Relaxed point defects in CuKCO3 (Ibca)

Each is one defect in a periodic cell, named by the atoms that it adds and removes. Nearby atoms may have rearranged, and its site needn't be the most stable one. Unless it was free, the lattice is the bulk crystal's, which may come from another functional.

O in place of one K atom (C16Cu16K15O49, charge -3), loosely relaxed in r2SCAN:
96
Lattice="-2.8146 -2.8882 9.8659 -11.2583 0 0 -5.6292 -11.5528 0" pbc="T T T"
Cu -12.695 -10.77 0.019
Cu -9.901 -6.594 0.043
Cu -12.659 -4.864 0.038
Cu -9.888 -3.741 0.003
Cu -6.924 -2.148 0.004
Cu -1.388 -1.984 0.04
Cu -4.204 -0.756 0.008
Cu -9.893 -9.439 0.057
Cu -7.1 -7.996 0.104
Cu -4.334 -3.576 0.063
O -6.661 -10.906 1.542
O -16.046 -9.578 1.623
O -3.581 -6.406 1.709
O -9.269 -0.985 1.7
O -12.172 -10.848 1.785
O -10.414 -9.397 1.829
O -13.21 -7.995 1.757
O -9.335 -6.514 1.789
O -12.123 -5.182 1.767
O -6.506 -5.008 1.77
O -10.351 -3.76 1.796
O -4.757 -3.552 1.836
O -7.399 -2.259 1.776
O -1.946 -2.215 1.785
O -3.671 -0.73 1.776
O -7.598 -7.985 1.862
C -5.552 -10.52 2.129
C -11.319 -10.106 2.432
C -13.992 -7.154 2.354
C -8.476 -7.241 2.446
C -11.221 -4.509 2.402
C -5.668 -4.262 2.421
C -8.367 -1.613 2.365
C -2.808 -1.458 2.405
O -16.56 -11.003 3.243
K -5.562 -7.055 3.491
K -11.229 -7.347 3.605
O -13.939 -7.054 3.62
K -8.434 -4.441 3.614
K -2.816 -4.334 3.569
K -11.207 -1.845 3.623
O -8.411 -1.636 3.64
K -5.613 -1.315 3.552
O -11.376 -10.087 3.704
O -8.501 -7.189 3.717
O -11.204 -4.562 3.68
O -5.713 -4.235 3.695
O -2.816 -1.475 3.682
K -14.397 -9.905 3.805
K -7.593 -9.977 3.972
O -5.488 -8.865 5.023
K -14.47 -7.715 6.097
O -16.962 -13.289 6.195
O -11.405 -12.739 6.157
K -7.685 -7.716 6.157
O -11.341 -7.276 6.211
O -14.12 -4.165 6.201
O -8.46 -4.235 6.212
K -14.209 -12.964 6.273
K -8.434 -12.913 6.316
O -13.869 -10.35 6.293
O -8.639 -10.209 6.316
K -11.266 -4.499 6.338
K -5.669 -3.937 6.272
K -11.27 -10.008 6.355
O -5.388 -6.397 6.399
C -11.392 -12.83 7.43
C -16.908 -13.121 7.453
C -14.061 -10.237 7.536
C -11.312 -7.25 7.483
C -8.455 -4.276 7.487
C -14.079 -4.201 7.477
C -8.556 -10.205 7.581
C -5.55 -6.716 7.6
O -10.513 -13.61 7.975
O -17.733 -12.313 8.03
O -16.013 -13.8 8.121
O -12.258 -12.173 8.128
O -14.955 -10.961 8.122
O -10.416 -7.952 8.11
O -12.187 -6.515 8.107
O -9.296 -5.05 8.092
O -3.752 -4.796 8.133
O -13.093 -3.592 8.076
O -7.625 -3.505 8.129
O -9.392 -10.977 8.226
O -7.698 -9.456 8.181
O -13.328 -9.364 8.188
O -15.996 -7.537 8.191
O -6.62 -6.257 8.211
Cu -10.108 -13.582 9.749
Cu -18.215 -12.377 9.79
Cu -15.552 -10.867 9.845
Cu -12.527 -3.82 9.803
Cu -7.008 -9.498 9.858
Cu -9.842 -7.819 9.858

O in place of one K atom (C16Cu16K15O49, charge -2, atomic moments summing to 0.8 μB), relaxed in r2SCAN:
96
Lattice="-2.8146 -2.8882 9.8659 -11.2583 0 0 -5.6292 -11.5528 0" pbc="T T T"
Cu -9.817 -9.443 0.032
Cu -9.907 -6.556 0.014
Cu -7.034 -4.94 0.002
Cu -4.279 -3.63 0.044
Cu -6.997 -2.132 0.003
Cu -1.409 -2.102 0.006
Cu -4.205 -0.769 0
Cu -12.632 -10.744 0.058
Cu -7.043 -7.959 0.086
O -6.576 -10.913 1.582
O -16.049 -9.481 1.704
O -13.199 -7.986 1.742
O -3.619 -6.448 1.724
O -12.128 -5.124 1.746
O -9.28 -0.804 1.739
O -12.084 -10.816 1.819
O -10.305 -9.385 1.815
O -7.59 -7.941 1.834
O -9.325 -6.464 1.758
O -6.506 -5.011 1.775
O -10.383 -3.662 1.768
O -4.768 -3.541 1.807
O -7.496 -2.21 1.773
O -1.944 -2.208 1.772
O -3.659 -0.707 1.76
C -5.582 -10.378 2.242
C -11.197 -10.092 2.44
C -14.017 -7.189 2.355
C -8.464 -7.184 2.414
C -11.247 -4.416 2.376
C -5.657 -4.265 2.411
C -8.403 -1.5 2.381
C -2.8 -1.445 2.388
O -16.694 -10.715 3.436
K -11.238 -7.278 3.547
K -2.814 -4.325 3.54
K -5.61 -1.354 3.535
O -13.977 -7.124 3.628
K -5.589 -7.126 3.552
K -8.446 -4.346 3.576
K -11.228 -1.66 3.62
O -11.209 -10.079 3.715
K -14.214 -10.035 3.684
O -8.483 -7.131 3.688
O -11.234 -4.452 3.656
O -5.682 -4.249 3.688
O -8.418 -1.51 3.658
O -2.806 -1.45 3.666
K -8.018 -9.991 3.796
O -5.59 -9.002 5.176
O -16.947 -13.278 6.246
O -11.355 -12.878 6.154
O -13.904 -10.281 6.248
K -14.237 -7.465 6.24
O -11.271 -7.269 6.198
O -14.087 -4.302 6.195
O -8.461 -4.312 6.214
K -14.19 -12.965 6.32
K -8.413 -12.939 6.331
O -8.62 -10.149 6.296
K -8.224 -7.425 6.304
O -5.515 -6.712 6.294
K -11.266 -4.457 6.34
K -5.651 -4.147 6.323
K -11.263 -10.086 6.385
C -11.333 -12.932 7.429
C -16.905 -13.124 7.509
C -14.069 -10.195 7.499
C -11.281 -7.251 7.475
C -5.613 -6.957 7.528
C -14.077 -4.32 7.473
C -8.457 -4.327 7.49
C -8.511 -10.164 7.559
O -10.462 -13.71 7.994
O -17.754 -12.347 8.093
O -12.18 -12.227 8.107
O -14.94 -10.935 8.097
O -10.399 -7.959 8.114
O -16.04 -7.749 8.126
O -12.172 -6.524 8.08
O -9.301 -5.097 8.104
O -3.718 -5.002 8.103
O -13.163 -3.635 8.095
O -7.619 -3.559 8.119
O -15.999 -13.793 8.173
O -9.308 -10.974 8.214
O -7.675 -9.387 8.156
O -13.304 -9.347 8.15
O -6.593 -6.369 8.174
Cu -9.971 -13.644 9.752
Cu -18.265 -12.374 9.845
Cu -15.546 -10.835 9.821
Cu -7.005 -9.48 9.846
Cu -12.704 -6.597 9.849
Cu -12.613 -3.75 9.846
Cu -15.493 -7.828 9.86

O in place of one Cu atom (C16Cu15K16O49, charge -1), loosely relaxed in r2SCAN:
96
Lattice="-2.8146 -2.8882 9.8659 -11.2583 0 0 -5.6292 -11.5528 0" pbc="T T T"
Cu -7.058 -10.818 0.04
Cu -7.014 -7.832 0.015
Cu -1.439 -2.098 0.009
Cu -4.153 -0.754 0.008
O -5.499 -9.354 0.305
O -12.078 -10.891 1.718
O -5.084 -9.376 1.714
O -13.278 -7.997 1.667
O -3.722 -6.484 1.74
O -12.14 -5.103 1.746
O -4.788 -3.607 1.743
O -7.589 -2.204 1.744
O -10.389 -9.364 1.75
O -7.646 -7.956 1.782
O -9.345 -6.449 1.784
O -6.521 -5.091 1.755
O -10.421 -3.606 1.751
O -1.977 -2.228 1.784
O -9.314 -0.712 1.753
O -3.687 -0.726 1.805
O -6.632 -11.013 1.914
C -14.117 -7.259 2.319
C -11.254 -10.12 2.352
C -8.495 -7.21 2.405
C -11.277 -4.36 2.368
C -5.651 -4.349 2.365
C -8.445 -1.454 2.368
C -2.825 -1.477 2.421
C -5.795 -10.228 2.455
K -14.094 -10.119 3.424
K -11.313 -7.241 3.5
K -5.673 -7.223 3.517
K -2.83 -4.359 3.53
K -8.462 -4.333 3.528
K -5.628 -1.466 3.534
O -11.295 -10.101 3.633
K -8.522 -10.117 3.58
O -14.104 -7.293 3.603
O -11.274 -4.369 3.648
O -5.646 -4.348 3.647
K -11.257 -1.518 3.589
O -8.433 -1.449 3.648
O -5.577 -10.176 3.703
O -8.505 -7.214 3.689
O -2.82 -1.487 3.701
O -16.814 -13.02 6.215
O -11.182 -12.971 6.199
O -13.979 -10.051 6.161
O -8.39 -10.069 6.175
O -11.258 -7.173 6.182
O -5.603 -7.193 6.185
O -14.06 -4.362 6.213
O -8.386 -4.322 6.205
K -13.993 -12.964 6.307
K -11.212 -10.09 6.296
K -14.053 -7.213 6.293
K -8.424 -7.185 6.345
K -5.588 -4.305 6.322
K -16.835 -10.127 6.386
K -11.225 -4.288 6.36
K -8.287 -12.935 6.549
C -13.968 -10.067 7.445
C -11.208 -12.998 7.481
C -16.702 -12.942 7.511
C -8.439 -10.033 7.459
C -11.256 -7.189 7.463
C -5.599 -7.207 7.465
C -14.07 -4.359 7.493
C -8.378 -4.328 7.485
O -15.844 -13.808 8.038
O -10.394 -13.782 8.108
O -12.062 -12.234 8.096
O -14.796 -10.843 8.06
O -9.332 -10.733 8.065
O -13.121 -9.304 8.068
O -7.59 -9.269 8.078
O -16.002 -7.971 8.073
O -10.393 -7.936 8.072
O -6.445 -6.456 8.098
O -12.119 -6.45 8.093
O -9.232 -5.085 8.105
O -3.681 -5.1 8.112
O -13.214 -3.613 8.118
O -7.507 -3.595 8.104
O -17.342 -12.115 8.205
Cu -15.29 -13.742 9.782
Cu -15.526 -10.824 9.761
Cu -12.59 -9.407 9.846
Cu -7.077 -9.376 9.844
Cu -15.496 -7.915 9.848
Cu -12.618 -12.327 9.858
Cu -9.898 -7.966 9.854
Cu -7.011 -6.574 9.857
Cu -12.671 -6.542 9.856
Cu -9.82 -5.003 9.856
Cu -12.667 -3.723 9.865

O in place of one Cu atom (C16Cu15K16O49, charge -3), relaxed in r2SCAN:
96
Lattice="-2.8146 -2.8882 9.8659 -11.2583 0 0 -5.6292 -11.5528 0" pbc="T T T"
Cu -9.874 -9.495 0
Cu -7.058 -10.909 0.072
Cu -15.556 -11.105 0.304
Cu -6.336 -8.49 0.257
O -12.13 -10.882 1.746
O -13.289 -7.995 1.657
O -7.616 -7.893 1.656
O -3.726 -6.475 1.749
O -9.361 -6.437 1.72
O -6.477 -5.037 1.725
O -10.459 -3.599 1.708
O -7.513 -2.189 1.696
O -9.203 -0.666 1.656
O -10.43 -9.373 1.768
O -12.169 -5.1 1.758
O -4.724 -3.588 1.768
O -2.02 -2.233 1.785
O -3.738 -0.742 1.822
O -6.669 -10.961 2.006
O -5.096 -9.311 2.17
C -14.114 -7.249 2.318
C -8.454 -7.193 2.299
C -8.401 -1.424 2.285
C -11.298 -10.12 2.376
C -11.291 -4.354 2.355
C -5.616 -4.312 2.365
C -2.868 -1.489 2.433
C -5.839 -10.202 2.685
K -14.188 -10.133 3.44
K -11.287 -7.243 3.464
K -5.695 -7.181 3.528
K -8.465 -4.315 3.465
K -11.262 -1.501 3.516
K -8.551 -10.128 3.611
O -14.068 -7.262 3.602
O -8.464 -7.184 3.596
O -11.254 -4.367 3.636
O -5.645 -4.315 3.647
K -2.816 -4.349 3.59
O -8.444 -1.488 3.577
K -5.645 -1.447 3.573
O -11.335 -10.1 3.659
O -2.869 -1.519 3.712
O -5.803 -10.404 3.969
O -13.966 -10.065 6.138
O -16.797 -13.093 6.192
K -13.996 -12.963 6.233
O -11.22 -12.968 6.219
O -8.45 -9.974 6.197
O -11.242 -7.203 6.157
O -5.601 -7.178 6.182
O -14.088 -4.454 6.215
O -8.372 -4.31 6.158
K -11.206 -10.134 6.334
K -14.062 -7.224 6.281
K -8.411 -7.18 6.267
K -5.56 -4.302 6.317
K -11.262 -4.294 6.385
K -16.873 -10.091 6.465
K -8.28 -12.964 6.793
C -13.966 -10.066 7.421
C -11.234 -7.203 7.441
C -8.366 -4.33 7.442
C -16.606 -12.956 7.474
C -11.301 -13.044 7.508
C -8.492 -9.948 7.493
C -5.609 -7.194 7.463
C -14.057 -4.459 7.522
O -15.773 -13.841 8.014
O -14.776 -10.846 8.044
O -13.141 -9.274 8.037
O -10.595 -13.904 8.136
O -12.137 -12.236 8.104
O -9.379 -10.568 8.14
O -7.565 -9.215 8.081
O -16.018 -7.961 8.075
O -10.331 -7.895 8.053
O -12.125 -6.505 8.067
O -6.468 -6.451 8.084
O -3.761 -5.168 8.103
O -9.213 -5.103 8.05
O -7.506 -3.604 8.073
O -17.141 -12.049 8.154
O -13.169 -3.862 8.171
O -8.224 -12.818 9.33
Cu -15.541 -10.84 9.743
Cu -15.36 -13.744 9.805
Cu -12.697 -9.344 9.826
Cu -9.765 -7.82 9.807
Cu -12.725 -6.611 9.81
Cu -9.713 -5.008 9.826
Cu -7.128 -9.381 9.86
Cu -15.512 -7.899 9.852
Cu -6.995 -6.538 9.86
Cu -4.341 -4.994 9.857
Cu -6.929 -3.63 9.855

O in place of one Cu atom (C16Cu15K16O49, charge -2, atomic moments summing to 1 μB), loosely relaxed in r2SCAN:
96
Lattice="-2.8146 -2.8882 9.8659 -11.2583 0 0 -5.6292 -11.5528 0" pbc="T T T"
Cu -7.169 -10.947 0.028
Cu -9.893 -9.447 0.046
Cu -9.961 -6.455 0.01
Cu -1.528 -2.083 0.023
Cu -4.139 -0.687 0.017
Cu -9.993 -0.38 0.032
O -7.856 -7.972 1.644
O -13.297 -7.957 1.657
O -3.689 -6.39 1.737
O -6.478 -5.031 1.737
O -10.461 -3.556 1.729
O -12.152 -10.903 1.788
O -10.488 -9.356 1.805
O -5.121 -9.159 1.814
O -9.472 -6.39 1.786
O -12.186 -5.047 1.765
O -4.748 -3.546 1.753
O -7.596 -2.202 1.751
O -2.016 -2.174 1.816
O -9.291 -0.686 1.771
O -6.691 -10.828 1.906
O -3.751 -0.702 1.85
C -14.118 -7.205 2.316
C -8.581 -7.21 2.33
C -11.331 -10.121 2.419
C -11.309 -4.3 2.367
C -5.622 -4.285 2.361
C -8.46 -1.454 2.376
C -5.835 -10.033 2.453
C -2.876 -1.439 2.46
K -14.2 -10.087 3.409
K -11.331 -7.229 3.51
K -5.769 -7.159 3.459
K -8.485 -4.335 3.494
K -8.551 -10.049 3.589
O -14.118 -7.253 3.596
O -8.525 -7.156 3.633
O -11.297 -4.293 3.647
O -5.639 -4.285 3.642
K -2.835 -4.32 3.575
K -11.295 -1.386 3.557
K -5.677 -1.426 3.585
O -11.36 -10.106 3.7
O -5.682 -10.107 3.733
O -8.467 -1.496 3.662
O -2.867 -1.461 3.741
O -13.923 -10.066 6.14
O -11.281 -12.934 6.23
O -8.405 -9.999 6.234
O -11.207 -7.259 6.187
O -5.593 -7.167 6.174
O -14.097 -4.477 6.214
O -8.417 -4.318 6.21
O -16.88 -12.975 6.269
K -14.053 -12.961 6.319
K -16.788 -10.076 6.323
K -14.029 -7.252 6.274
K -8.413 -7.176 6.29
K -11.205 -4.293 6.334
K -5.612 -4.307 6.321
K -11.121 -10.158 6.445
K -8.355 -13.084 6.632
C -13.954 -10.061 7.423
C -11.342 -13.021 7.514
C -8.271 -10.027 7.508
C -11.208 -7.268 7.469
C -5.591 -7.177 7.454
C -14.05 -4.522 7.508
C -8.415 -4.324 7.494
C -16.71 -12.852 7.556
O -14.797 -10.823 8.027
O -7.424 -9.188 8.039
O -10.637 -13.908 8.112
O -15.915 -13.769 8.09
O -12.133 -12.201 8.146
O -13.137 -9.281 8.062
O -10.311 -7.981 8.084
O -15.992 -7.938 8.065
O -12.09 -6.568 8.096
O -6.447 -6.433 8.083
O -9.264 -5.095 8.104
O -3.777 -5.124 8.127
O -13.05 -4.031 8.118
O -7.564 -3.579 8.116
O -17.225 -11.924 8.229
O -8.96 -10.844 8.222
O -8.15 -13.378 9.258
Cu -15.539 -10.795 9.74
Cu -15.373 -13.735 9.849
Cu -6.911 -9.26 9.808
Cu -9.82 -7.822 9.848
Cu -8.287 -11.605 9.852
Cu -15.505 -7.892 9.851
Cu -12.657 -6.614 9.854
Cu -6.973 -6.496 9.859
Cu -9.836 -5.005 9.863

O in place of one C atom (C15Cu16K16O49, charge -2, atomic moments summing to 1.9 μB), loosely relaxed in r2SCAN:
96
Lattice="-2.8146 -2.8882 9.8659 -11.2583 0 0 -5.6292 -11.5528 0" pbc="T T T"
Cu -12.592 -7.896 0.033
Cu -9.88 -6.483 0.021
Cu -7.004 -5.017 0.039
Cu -9.909 -3.681 0.037
Cu -6.933 -8.105 0.131
Cu -4.291 -6.499 0.138
Cu -12.631 -4.983 0.086
Cu -4.264 -3.667 0.063
Cu -1.462 -2.124 0.066
Cu -10.814 -0.249 0.223
O -5.134 -8.087 0.906
O -8.969 -0.699 1.306
O -6.603 -11.435 1.37
O -12.034 -10.847 1.735
O -10.313 -9.361 1.742
O -7.451 -2.325 1.7
O -7.767 -8.007 1.817
O -13.184 -7.946 1.782
O -9.361 -6.39 1.787
O -3.415 -6.222 1.807
O -6.463 -5.161 1.803
O -12.065 -5.097 1.846
O -4.778 -3.634 1.837
O -10.432 -3.52 1.798
O -2.127 -2.416 1.799
O -3.761 -0.832 1.796
C -8.344 -1.442 2.121
C -11.18 -10.098 2.364
C -8.537 -7.182 2.419
C -13.979 -7.126 2.412
C -5.628 -4.399 2.442
C -11.236 -4.305 2.45
C -2.895 -1.578 2.414
O -5.401 -9.926 2.891
K -8.106 -10.206 3.305
K -14.131 -10.147 3.389
O -8.502 -1.384 3.404
K -11.215 -1.252 3.372
K -5.643 -7.363 3.455
K -8.437 -4.272 3.511
K -5.678 -1.437 3.487
O -11.203 -10.084 3.641
K -11.247 -7.237 3.589
O -14.037 -7.212 3.691
O -8.514 -7.122 3.701
O -5.644 -4.404 3.72
O -11.208 -4.303 3.726
K -2.779 -4.327 3.654
O -2.843 -1.504 3.695
O -16.774 -10.171 4.238
O -16.822 -13.223 6.147
K -14.127 -12.968 6.114
O -11.391 -12.878 6.054
O -14.034 -10.124 6.221
O -8.388 -4.312 6.163
K -11.24 -10.08 6.277
O -8.46 -10.099 6.252
K -8.414 -7.26 6.338
O -11.264 -7.236 6.256
O -5.599 -7.206 6.282
O -13.999 -4.368 6.296
K -5.574 -4.365 6.345
K -8.431 -13.017 6.366
K -14.089 -7.24 6.366
K -11.245 -4.404 6.405
K -16.924 -10.132 6.691
C -11.407 -12.942 7.332
C -16.774 -13.168 7.424
C -8.368 -4.348 7.442
C -14.016 -10.122 7.497
C -8.523 -10.098 7.533
C -11.264 -7.24 7.538
C -5.619 -7.212 7.56
C -14.042 -4.36 7.586
O -10.571 -13.728 7.917
O -17.634 -12.428 8.036
O -12.257 -12.218 7.991
O -9.191 -5.149 8.048
O -15.86 -13.841 8.054
O -14.845 -10.885 8.143
O -9.37 -10.887 8.117
O -13.172 -9.343 8.106
O -7.524 -3.601 8.078
O -7.733 -9.3 8.196
O -16.025 -7.961 8.195
O -10.399 -7.984 8.151
O -12.123 -6.496 8.16
O -6.5 -6.48 8.171
O -3.686 -5.112 8.157
O -13.209 -3.637 8.246
Cu -10.254 -13.858 9.733
Cu -18.306 -12.088 9.709
Cu -15.338 -13.711 9.825
Cu -12.618 -12.358 9.818
Cu -9.596 -5.161 9.848
Cu -7.006 -3.706 9.861

O in place of one C atom (C15Cu16K16O49, charge -4), loosely relaxed in r2SCAN:
96
Lattice="-2.8146 -2.8882 9.8659 -11.2583 0 0 -5.6292 -11.5528 0" pbc="T T T"
Cu -12.647 -7.79 0.021
Cu -9.958 -3.58 0.035
Cu -9.956 -0.622 0.004
Cu -6.085 -8.527 0.126
Cu -4.299 -6.633 0.129
Cu -12.64 -4.97 0.082
Cu -7.003 -5.022 0.067
Cu -4.29 -3.629 0.116
Cu -1.038 -1.645 0.113
Cu -9.948 -6.374 0.171
O -6.585 -11.629 1.203
O -4.638 -8.76 1.278
O -7.808 -7.963 1.573
O -2.379 -2.491 1.608
O -7.537 -2.332 1.621
O -12.2 -10.836 1.667
O -10.433 -9.408 1.716
O -9.192 -0.768 1.686
O -3.878 -0.792 1.741
O -13.102 -7.822 1.818
O -3.495 -6.257 1.811
O -6.491 -5.233 1.831
O -12.105 -5.1 1.839
O -10.433 -3.565 1.828
O -9.409 -6.408 1.92
O -4.882 -3.637 1.872
C -11.329 -10.129 2.323
C -8.394 -1.584 2.272
C -3.025 -1.626 2.291
C -8.501 -7.264 2.365
C -13.973 -7.077 2.429
C -5.681 -4.451 2.476
C -11.25 -4.352 2.457
K -8.013 -10.254 3.05
K -14.494 -10.034 3.129
K -11.355 -1.313 3.343
K -5.633 -7.57 3.413
K -8.453 -4.408 3.534
O -8.402 -1.691 3.539
K -5.725 -1.442 3.476
O -11.354 -10.141 3.598
K -11.222 -7.33 3.623
K -2.826 -4.311 3.579
O -2.914 -1.555 3.577
O -8.391 -7.331 3.653
O -14.017 -7.136 3.712
O -11.217 -4.395 3.732
O -5.681 -4.474 3.754
O -5.684 -10.107 4.148
O -16.017 -11.106 4.783
O -11.517 -12.77 6.025
K -14.357 -12.532 6.013
O -11.416 -1.949 6.048
O -8.374 -4.351 6.121
O -14.105 -4.31 6.182
K -8.451 -12.857 6.265
K -11.279 -10.025 6.283
O -8.601 -9.995 6.307
O -13.925 -9.814 6.305
O -11.27 -7.23 6.275
K -8.39 -7.248 6.334
K -14.106 -7.131 6.333
O -5.611 -7.013 6.31
K -11.256 -4.479 6.336
K -5.605 -4.236 6.365
K -16.972 -9.877 6.638
C -16.848 -13.212 7.26
C -11.485 -12.833 7.304
C -8.406 -4.317 7.395
C -14.046 -4.288 7.467
C -8.601 -10.047 7.59
C -13.986 -9.891 7.567
C -11.267 -7.2 7.56
C -5.62 -7.053 7.589
O -17.556 -12.288 7.828
O -15.904 -13.83 7.928
O -10.573 -13.558 7.852
O -12.351 -12.159 7.99
O -9.243 -5.105 8.003
O -13.198 -3.489 8.032
O -7.598 -3.537 8.034
O -14.862 -10.664 8.136
O -14.833 -5.067 8.142
O -9.413 -10.848 8.199
O -7.777 -9.263 8.237
O -10.405 -7.927 8.185
O -16 -7.794 8.192
O -12.115 -6.422 8.158
O -6.517 -6.369 8.226
O -13.147 -9.169 8.257
Cu -10.122 -13.764 9.633
Cu -17.832 -12.092 9.646
Cu -15.492 -13.622 9.735
Cu -12.774 -12.356 9.788
Cu -9.716 -5.065 9.777
Cu -7.151 -3.625 9.826

O in place of one C atom (C15Cu16K16O49, charge -1, atomic moments summing to 2.8 μB), loosely relaxed in r2SCAN:
96
Lattice="-2.8146 -2.8882 9.8659 -11.2583 0 0 -5.6292 -11.5528 0" pbc="T T T"
Cu -12.608 -7.906 0.031
Cu -9.876 -6.507 0.012
Cu -7.012 -5 0.021
Cu -9.883 -3.736 0.018
Cu -4.245 -3.649 0.026
Cu -6.935 -8.087 0.127
Cu -4.31 -6.452 0.146
Cu -12.639 -5.024 0.06
Cu -1.5 -2.198 0.052
Cu -10.829 -0.336 0.304
O -5.133 -8.049 0.897
O -9.068 -0.699 1.293
O -6.539 -11.358 1.449
O -12.036 -10.857 1.725
O -10.311 -9.376 1.748
O -7.489 -2.264 1.678
O -7.747 -8.024 1.813
O -13.217 -7.939 1.773
O -9.355 -6.419 1.775
O -3.432 -6.199 1.806
O -12.077 -5.119 1.821
O -6.463 -5.108 1.782
O -10.431 -3.556 1.768
O -4.773 -3.586 1.794
O -2.123 -2.397 1.795
O -3.728 -0.78 1.778
C -8.406 -1.424 2.112
C -11.186 -10.111 2.364
C -8.529 -7.201 2.412
C -14 -7.113 2.408
C -11.241 -4.334 2.424
C -5.624 -4.339 2.411
C -2.889 -1.552 2.406
O -5.482 -9.79 2.997
K -14.159 -10.123 3.342
K -8.152 -10.188 3.387
K -11.261 -1.388 3.419
O -8.554 -1.362 3.389
K -5.648 -7.22 3.454
K -8.443 -4.271 3.502
K -5.688 -1.419 3.495
O -11.219 -10.098 3.638
K -11.256 -7.25 3.57
O -14.056 -7.198 3.685
O -8.506 -7.142 3.692
O -11.218 -4.323 3.701
O -5.638 -4.331 3.689
K -2.782 -4.316 3.656
O -2.855 -1.492 3.684
O -16.731 -10.362 4.213
K -14.1 -12.968 6.122
O -11.343 -12.921 6.102
O -16.813 -13.233 6.15
O -14.044 -10.147 6.221
O -11.256 -7.253 6.236
O -8.369 -4.305 6.162
K -11.24 -10.1 6.283
O -8.449 -10.104 6.266
K -8.421 -7.247 6.331
O -5.598 -7.229 6.253
O -13.987 -4.356 6.335
K -5.565 -4.354 6.328
K -8.421 -13.018 6.364
K -14.077 -7.254 6.357
K -11.237 -4.416 6.401
K -16.915 -10.144 6.682
C -16.757 -13.176 7.427
C -11.365 -12.967 7.379
C -8.353 -4.338 7.439
C -14.018 -10.142 7.496
C -8.513 -10.099 7.545
C -11.254 -7.257 7.516
C -5.616 -7.227 7.53
C -14.052 -4.368 7.619
O -10.525 -13.74 7.984
O -17.617 -12.436 8.043
O -12.221 -12.24 8.026
O -9.175 -5.136 8.05
O -15.843 -13.85 8.051
O -14.841 -10.909 8.15
O -9.355 -10.893 8.133
O -13.173 -9.362 8.102
O -10.389 -7.998 8.134
O -12.112 -6.512 8.142
O -6.484 -6.477 8.139
O -7.505 -3.59 8.076
O -7.725 -9.296 8.204
O -16.032 -7.984 8.171
O -3.704 -5.13 8.166
O -13.233 -3.653 8.31
Cu -18.241 -11.992 9.699
Cu -10.214 -13.833 9.808
Cu -15.31 -13.721 9.811
Cu -12.627 -12.358 9.833
Cu -9.645 -5.105 9.827
Cu -7.012 -3.685 9.859

O in place of one C atom (C15Cu16K16O49, charge -3, atomic moments summing to 0.9 μB), relaxed in r2SCAN:
96
Lattice="-2.8146 -2.8882 9.8659 -11.2583 0 0 -5.6292 -11.5528 0" pbc="T T T"
Cu -6.92 -5.013 0.028
Cu -9.911 -3.677 0.045
Cu -12.601 -7.861 0.055
Cu -10.011 -6.406 0.065
Cu -12.616 -4.949 0.096
Cu -4.275 -3.663 0.074
Cu -1.429 -2.005 0.126
Cu -6.142 -8.617 0.217
Cu -4.305 -6.694 0.196
Cu -10.826 -0.098 0.231
O -8.99 -0.737 1.223
O -6.726 -11.513 1.328
O -4.567 -8.596 1.299
O -7.811 -7.956 1.505
O -12.115 -10.828 1.707
O -10.376 -9.373 1.727
O -7.459 -2.328 1.684
O -9.393 -6.367 1.804
O -3.396 -6.213 1.833
O -6.412 -5.191 1.801
O -10.422 -3.507 1.813
O -2.178 -2.417 1.829
O -3.817 -0.838 1.807
O -13.047 -7.826 1.856
O -12.075 -5.057 1.865
O -4.773 -3.623 1.861
C -8.368 -1.444 2.072
C -11.254 -10.097 2.349
C -8.493 -7.219 2.272
C -2.949 -1.576 2.435
C -13.921 -7.068 2.456
C -5.603 -4.414 2.454
C -11.227 -4.291 2.467
O -5.613 -10.109 3.052
K -8.211 -10.155 3.249
K -14.295 -10.058 3.178
O -8.541 -1.352 3.349
K -11.263 -1.268 3.343
K -5.633 -7.449 3.409
K -8.415 -4.316 3.472
K -5.73 -1.42 3.479
O -11.272 -10.096 3.627
K -11.167 -7.241 3.612
O -8.378 -7.249 3.565
O -13.999 -7.158 3.739
O -5.634 -4.424 3.734
O -11.182 -4.304 3.744
K -2.782 -4.316 3.671
O -2.907 -1.49 3.716
O -5.659 -10.28 4.413
O -16.826 -13.309 6.048
K -14.157 -12.881 6.04
O -11.445 -12.829 6.031
O -8.383 -4.314 6.14
O -14.066 -10.066 6.224
K -11.28 -10.065 6.322
O -8.567 -10.063 6.342
K -8.402 -7.285 6.294
O -11.253 -7.228 6.266
O -5.603 -7.167 6.285
O -14.018 -4.341 6.304
K -5.572 -4.349 6.347
K -8.45 -12.955 6.388
K -14.086 -7.201 6.375
K -11.261 -4.418 6.409
K -16.979 -10.019 6.787
C -16.742 -13.174 7.314
C -11.463 -12.91 7.31
C -8.373 -4.348 7.42
C -14.056 -10.073 7.5
C -8.589 -10.12 7.63
C -11.249 -7.229 7.55
C -5.623 -7.164 7.567
C -14.048 -4.299 7.597
O -10.622 -13.698 7.88
O -17.558 -12.372 7.906
O -15.835 -13.832 7.974
O -12.318 -12.205 7.979
O -9.2 -5.149 8.021
O -14.879 -10.849 8.139
O -13.226 -9.291 8.124
O -7.534 -3.606 8.065
O -9.386 -10.942 8.225
O -10.388 -7.973 8.162
O -16.008 -7.886 8.201
O -12.105 -6.478 8.169
O -6.525 -6.459 8.171
O -3.672 -5.051 8.196
O -13.224 -3.543 8.229
O -7.786 -9.323 8.29
Cu -10.321 -13.853 9.693
Cu -17.851 -12.122 9.703
Cu -15.402 -13.64 9.778
Cu -12.725 -12.377 9.794
Cu -9.593 -5.177 9.83
Cu -7.025 -3.719 9.857
